Relaxed structures: monolayer BiOCl on Zr(0001)

The learned potential PET-MAD placed the sheet on the contact. DFT then relaxed the sheet and the contact's outer planes.

The sheet on a slab of the contact (Bi6Cl6O6Zr20), relaxed in r2SCAN+rVV10:
38
Lattice="3.8515 3.8515 0 -7.7029 3.8515 0 0 0 30.4337" pbc="T T F"
Zr -0.513 1.797 7.066
Zr 2.568 2.568 7.066
Zr -5.906 3.338 7.066
Zr -2.824 4.108 7.066
Zr 0.257 4.878 7.066
Zr 0 0 9.502
Zr -2.311 2.311 9.502
Zr 0.77 3.081 9.502
Zr -4.622 4.622 9.502
Zr -1.541 5.392 9.502
Zr -0.513 1.797 12.174
Zr 2.568 2.568 12.174
Zr -5.906 3.338 12.174
Zr -2.824 4.108 12.174
Zr 0.257 4.878 12.174
Zr -2.178 2.379 14.706
Zr 0.844 3.15 14.71
Zr -7.593 3.943 14.653
Zr -4.585 4.696 14.75
Zr -1.482 5.444 14.707
Cl -5.837 3.318 16.545
Cl 0.326 4.941 16.512
Cl -2.816 4.202 16.581
Bi -0.29 1.69 17.121
Bi -0.812 5.939 19.609
Bi -4.776 6.062 19.567
O 1.113 2.136 20.632
O -4.685 4.093 20.561
O -2.793 6.043 20.572
O -2.863 2.143 20.692
O 2.968 4.012 20.653
O -0.894 4.128 20.675
Bi -2.719 3.975 21.941
Bi 1.046 4.056 21.864
Bi -6.754 4.163 21.913
Cl -0.889 2.14 23.297
Cl -4.684 5.982 23.298
Cl -0.914 6.058 23.305

The sheet on a slab of the contact (Bi6Cl6O6Zr25), relaxed in r2SCAN+rVV10:
43
Lattice="3.8515 3.8515 0 -7.7029 3.8515 0 0 0 32.5899" pbc="T T F"
Zr 0 0 6.907
Zr -2.311 2.311 6.907
Zr 0.77 3.081 6.907
Zr -4.622 4.622 6.907
Zr -1.541 5.392 6.907
Zr -0.513 1.797 9.343
Zr 2.568 2.568 9.343
Zr -5.906 3.338 9.343
Zr -2.824 4.108 9.343
Zr 0.257 4.878 9.343
Zr 0 0 11.982
Zr -2.311 2.311 11.982
Zr 0.77 3.081 11.982
Zr -4.622 4.622 11.982
Zr -1.541 5.392 11.982
Zr -0.513 1.797 14.591
Zr 2.568 2.568 14.591
Zr -5.906 3.338 14.591
Zr -2.824 4.108 14.591
Zr 0.257 4.878 14.591
Zr 0.024 0.044 17.12
Zr -2.275 2.365 17.118
Zr 0.798 3.202 17.124
Zr -1.469 5.486 17.075
Zr -4.592 4.649 17.161
Cl -0.483 1.849 18.922
Cl -5.961 3.389 18.969
Cl -5.077 6.415 18.999
Bi 0.137 5.11 19.548
Bi 0.517 0.84 22.006
Bi -3.218 4.579 21.964
O -3.298 2.758 23.02
O -5.18 4.68 22.968
O -3.224 6.566 22.969
O -1.302 0.754 23.06
O 0.562 2.641 23.09
O -1.42 4.615 23.055
Bi -5.121 2.6 24.31
Bi -1.378 2.693 24.257
Bi 2.395 2.786 24.335
Cl 0.632 0.746 25.701
Cl 0.555 4.612 25.691
Cl -3.294 4.677 25.695
